Relaxed structures from a DFT study of BH2 adsorbed on Mo(110) precovered with 5.3 Cl per nm²

They can include metastable forms and reference structures, such as a clean host or a free molecule. Learned potentials proposed many of the starting structures, and made any amorphous part.

A slab (BCl6H2Mo64), relaxed in rev-vdW-DF2 with the first 32 atoms held:
73
Lattice="10.9074 0 0 -3.6358 10.2836 0 0 0 22.5" pbc="T T F"
Mo 0 0 6
Mo 2.727 0 6
Mo 5.454 0 6
Mo 8.181 0 6
Mo -0.909 2.571 6
Mo 1.818 2.571 6
Mo 4.545 2.571 6
Mo 7.272 2.571 6
Mo -1.818 5.142 6
Mo 0.909 5.142 6
Mo 3.636 5.142 6
Mo 6.363 5.142 6
Mo -2.727 7.713 6
Mo 0 7.713 6
Mo 2.727 7.713 6
Mo 5.454 7.713 6
Mo 0.909 1.285 8.226
Mo 3.636 1.285 8.226
Mo 6.363 1.285 8.226
Mo 9.089 1.285 8.226
Mo 0 3.856 8.226
Mo 2.727 3.856 8.226
Mo 5.454 3.856 8.226
Mo 8.181 3.856 8.226
Mo -0.909 6.427 8.226
Mo 1.818 6.427 8.226
Mo 4.545 6.427 8.226
Mo 7.272 6.427 8.226
Mo -1.818 8.998 8.226
Mo 0.909 8.998 8.226
Mo 3.636 8.998 8.226
Mo 6.363 8.998 8.226
Mo 4.564 2.568 10.447
Mo 9.979 2.574 10.447
Mo -2.711 7.695 10.429
Mo 2.712 7.73 10.429
Mo 5.444 0.012 10.463
Mo 10.9 -0.001 10.485
Mo 1.818 2.571 10.484
Mo 7.272 2.571 10.482
Mo -1.809 5.13 10.463
Mo 0.912 5.148 10.476
Mo 3.643 5.143 10.485
Mo 6.364 5.154 10.456
Mo 0 7.713 10.461
Mo 5.454 7.713 10.479
Mo -0.912 10.278 10.476
Mo 4.543 10.272 10.456
Mo 0.865 1.329 12.583
Mo 6.372 1.261 12.564
Mo 2.771 3.813 12.583
Mo 8.171 3.881 12.564
Mo -0.999 6.461 12.623
Mo 4.443 6.482 12.581
Mo 6.464 8.943 12.581
Mo 1 8.964 12.624
Mo 3.618 1.288 12.736
Mo 9.091 1.282 12.733
Mo 0.018 3.854 12.736
Mo 5.453 3.86 12.732
Mo 1.804 6.393 12.682
Mo 7.253 6.391 12.652
Mo -1.804 9.032 12.683
Mo 3.654 9.034 12.652
B 0 7.713 14.067
Cl 2 0.472 14.597
Cl 5.255 2.087 14.604
Cl 9.288 3.055 14.604
Cl 1.635 4.67 14.597
Cl 5.707 5.688 14.577
Cl 5.201 9.737 14.577
H -0.621 6.817 14.674
H 0.619 8.607 14.677

A slab (BCl6H2Mo64), relaxed in rev-vdW-DF2 with the first 32 atoms held:
73
Lattice="10.9074 0 0 -3.6358 10.2836 0 0 0 22.5" pbc="T T F"
Mo 0 0 6
Mo 2.727 0 6
Mo 5.454 0 6
Mo 8.181 0 6
Mo -0.909 2.571 6
Mo 1.818 2.571 6
Mo 4.545 2.571 6
Mo 7.272 2.571 6
Mo -1.818 5.142 6
Mo 0.909 5.142 6
Mo 3.636 5.142 6
Mo 6.363 5.142 6
Mo -2.727 7.713 6
Mo 0 7.713 6
Mo 2.727 7.713 6
Mo 5.454 7.713 6
Mo 0.909 1.285 8.226
Mo 3.636 1.285 8.226
Mo 6.363 1.285 8.226
Mo 9.089 1.285 8.226
Mo 0 3.856 8.226
Mo 2.727 3.856 8.226
Mo 5.454 3.856 8.226
Mo 8.181 3.856 8.226
Mo -0.909 6.427 8.226
Mo 1.818 6.427 8.226
Mo 4.545 6.427 8.226
Mo 7.272 6.427 8.226
Mo -1.818 8.998 8.226
Mo 0.909 8.998 8.226
Mo 3.636 8.998 8.226
Mo 6.363 8.998 8.226
Mo 1.807 2.591 10.449
Mo 0.002 0.001 10.467
Mo 2.715 0 10.458
Mo 5.459 0.012 10.457
Mo 4.535 2.572 10.456
Mo 7.261 2.584 10.506
Mo 9.989 2.565 10.469
Mo 3.632 5.135 10.454
Mo 6.359 5.14 10.47
Mo 9.091 5.121 10.479
Mo 0.913 5.152 10.47
Mo -2.734 7.735 10.459
Mo 0.003 7.714 10.452
Mo 2.735 7.729 10.462
Mo 5.448 7.707 10.45
Mo 4.554 10.259 10.452
Mo 0.989 1.229 12.612
Mo 6.432 1.211 12.615
Mo 9.042 1.327 12.611
Mo 3.595 1.352 12.611
Mo 2.752 3.849 12.604
Mo -0.966 6.446 12.632
Mo 1.769 6.407 12.646
Mo 7.269 6.416 12.592
Mo 4.507 6.466 12.593
Mo -1.789 8.954 12.645
Mo 0.927 8.999 12.622
Mo 3.586 9.058 12.634
Mo 0 3.85 12.711
Mo 5.378 3.92 12.714
Mo 8.203 3.88 12.69
Mo 6.385 8.986 12.693
B -0.013 7.723 14.084
Cl 5.098 2.015 14.545
Cl 9.509 2.814 14.604
Cl 1.614 4.706 14.592
Cl 6.859 4.917 14.588
Cl 4.778 8.077 14.571
Cl -3.028 9.937 14.594
H -0.631 6.827 14.692
H 0.642 8.598 14.685

A slab (BCl6H2Mo64), relaxed in rev-vdW-DF2 with the first 32 atoms held:
73
Lattice="10.9074 0 0 -3.6358 10.2836 0 0 0 22.5" pbc="T T F"
Mo 0 0 6
Mo 2.727 0 6
Mo 5.454 0 6
Mo 8.181 0 6
Mo -0.909 2.571 6
Mo 1.818 2.571 6
Mo 4.545 2.571 6
Mo 7.272 2.571 6
Mo -1.818 5.142 6
Mo 0.909 5.142 6
Mo 3.636 5.142 6
Mo 6.363 5.142 6
Mo -2.727 7.713 6
Mo 0 7.713 6
Mo 2.727 7.713 6
Mo 5.454 7.713 6
Mo 0.909 1.285 8.226
Mo 3.636 1.285 8.226
Mo 6.363 1.285 8.226
Mo 9.089 1.285 8.226
Mo 0 3.856 8.226
Mo 2.727 3.856 8.226
Mo 5.454 3.856 8.226
Mo 8.181 3.856 8.226
Mo -0.909 6.427 8.226
Mo 1.818 6.427 8.226
Mo 4.545 6.427 8.226
Mo 7.272 6.427 8.226
Mo -1.818 8.998 8.226
Mo 0.909 8.998 8.226
Mo 3.636 8.998 8.226
Mo 6.363 8.998 8.226
Mo 7.295 2.57 10.417
Mo 5.464 7.715 10.439
Mo 5.468 0.002 10.464
Mo 8.194 0.007 10.466
Mo -0.904 2.558 10.494
Mo 1.814 2.564 10.47
Mo 4.538 2.577 10.481
Mo 0.917 5.117 10.454
Mo 3.649 5.145 10.457
Mo 6.366 5.143 10.479
Mo 9.078 5.131 10.456
Mo -2.728 7.715 10.466
Mo 0 7.697 10.482
Mo 2.727 7.72 10.465
Mo -3.634 10.28 10.465
Mo -0.89 10.272 10.486
Mo 5.518 3.778 12.541
Mo 6.388 1.224 12.641
Mo 3.585 1.29 12.595
Mo 8.95 1.345 12.631
Mo -0.061 3.947 12.605
Mo -0.83 6.422 12.615
Mo 1.831 6.406 12.609
Mo 7.196 6.486 12.634
Mo -1.85 9.042 12.615
Mo 3.701 8.953 12.609
Mo 6.44 8.954 12.647
Mo 0.992 1.227 12.716
Mo 8.246 3.846 12.693
Mo 2.739 3.867 12.712
Mo 4.532 6.396 12.677
Mo 0.961 8.989 12.784
B 2.744 7.694 14.086
Cl 10.138 0.336 14.563
Cl 4.896 0.596 14.581
Cl 1.158 3.102 14.57
Cl 4.376 4.629 14.558
Cl -0.722 8.069 14.566
Cl 7.794 5.226 14.712
H 2.155 6.769 14.677
H 3.42 8.537 14.701

A slab (BCl6H2Mo64), relaxed in rev-vdW-DF2 with the first 32 atoms held:
73
Lattice="10.9074 0 0 -3.6358 10.2836 0 0 0 22.5" pbc="T T F"
Mo 0 0 6
Mo 2.727 0 6
Mo 5.454 0 6
Mo 8.181 0 6
Mo -0.909 2.571 6
Mo 1.818 2.571 6
Mo 4.545 2.571 6
Mo 7.272 2.571 6
Mo -1.818 5.142 6
Mo 0.909 5.142 6
Mo 3.636 5.142 6
Mo 6.363 5.142 6
Mo -2.727 7.713 6
Mo 0 7.713 6
Mo 2.727 7.713 6
Mo 5.454 7.713 6
Mo 0.909 1.285 8.226
Mo 3.636 1.285 8.226
Mo 6.363 1.285 8.226
Mo 9.089 1.285 8.226
Mo 0 3.856 8.226
Mo 2.727 3.856 8.226
Mo 5.454 3.856 8.226
Mo 8.181 3.856 8.226
Mo -0.909 6.427 8.226
Mo 1.818 6.427 8.226
Mo 4.545 6.427 8.226
Mo 7.272 6.427 8.226
Mo -1.818 8.998 8.226
Mo 0.909 8.998 8.226
Mo 3.636 8.998 8.226
Mo 6.363 8.998 8.226
Mo 5.456 0.04 10.438
Mo 9.97 2.566 10.419
Mo 0.006 7.708 10.439
Mo 8.19 0.003 10.459
Mo 1.82 2.565 10.479
Mo 4.552 2.58 10.456
Mo 7.277 2.564 10.461
Mo 0.893 5.148 10.476
Mo 6.373 5.141 10.453
Mo 9.086 5.128 10.465
Mo 3.615 5.161 10.486
Mo 2.724 7.726 10.484
Mo 5.447 7.704 10.469
Mo 8.18 7.691 10.465
Mo -0.917 10.276 10.464
Mo 7.269 10.275 10.484
Mo 0.85 1.355 12.55
Mo 6.429 1.2 12.61
Mo 2.759 3.839 12.595
Mo 8.292 3.834 12.604
Mo 0.038 3.872 12.629
Mo 5.369 3.861 12.629
Mo 4.627 6.332 12.635
Mo 0.892 8.995 12.593
Mo 3.548 9 12.618
Mo 6.434 8.954 12.631
Mo 3.63 1.294 12.717
Mo 9.019 1.311 12.684
Mo -0.959 6.465 12.658
Mo 7.185 6.489 12.661
Mo -1.785 9.005 12.698
Mo 1.704 6.436 12.809
B 0.053 7.799 14.217
Cl 2.024 0.5 14.549
Cl 3.46 7.333 14.545
H 0.736 8.876 14.46
Cl 5.265 2.165 14.565
Cl 1.482 4.543 14.599
Cl 8.428 5.486 14.551
Cl 5.871 10.236 14.706
H -0.279 7.394 15.303

A slab (Cl6Mo64), relaxed in rev-vdW-DF2 with the first 32 atoms held:
70
Lattice="10.9074 0 0 -3.6358 10.2836 0 0 0 22.5" pbc="T T F"
Mo 0 0 6
Mo 2.727 0 6
Mo 5.454 0 6
Mo 8.181 0 6
Mo -0.909 2.571 6
Mo 1.818 2.571 6
Mo 4.545 2.571 6
Mo 7.272 2.571 6
Mo -1.818 5.142 6
Mo 0.909 5.142 6
Mo 3.636 5.142 6
Mo 6.363 5.142 6
Mo -2.727 7.713 6
Mo 0 7.713 6
Mo 2.727 7.713 6
Mo 5.454 7.713 6
Mo 0.909 1.285 8.226
Mo 3.636 1.285 8.226
Mo 6.363 1.285 8.226
Mo 9.089 1.285 8.226
Mo 0 3.856 8.226
Mo 2.727 3.856 8.226
Mo 5.454 3.856 8.226
Mo 8.181 3.856 8.226
Mo -0.909 6.427 8.226
Mo 1.818 6.427 8.226
Mo 4.545 6.427 8.226
Mo 7.272 6.427 8.226
Mo -1.818 8.998 8.226
Mo 0.909 8.998 8.226
Mo 3.636 8.998 8.226
Mo 6.363 8.998 8.226
Mo 9.973 2.566 10.418
Mo 0.011 7.72 10.446
Mo 5.442 0.025 10.465
Mo 8.188 0.006 10.457
Mo 1.823 2.565 10.48
Mo 4.556 2.579 10.456
Mo 7.274 2.564 10.462
Mo -1.816 5.135 10.473
Mo 6.374 5.145 10.457
Mo 0.895 5.151 10.469
Mo 3.621 5.16 10.486
Mo 2.725 7.727 10.472
Mo 5.446 7.703 10.47
Mo 8.181 7.691 10.454
Mo -0.92 10.282 10.453
Mo 7.268 10.277 10.484
Mo 6.428 1.198 12.622
Mo 0.855 1.359 12.562
Mo 2.762 3.839 12.597
Mo 8.294 3.831 12.61
Mo 0.034 3.851 12.619
Mo 5.375 3.866 12.634
Mo 4.635 6.336 12.639
Mo -0.938 6.503 12.632
Mo -1.773 9.02 12.649
Mo 0.89 8.967 12.565
Mo 3.552 9.017 12.615
Mo 6.431 8.954 12.622
Mo 3.629 1.308 12.71
Mo 9.019 1.318 12.679
Mo 1.723 6.45 12.742
Mo 7.189 6.492 12.659
Cl 2.066 0.415 14.542
Cl 8.505 5.553 14.544
Cl 3.413 7.342 14.539
Cl 5.25 2.165 14.566
Cl 1.441 4.612 14.576
Cl 5.87 10.231 14.703
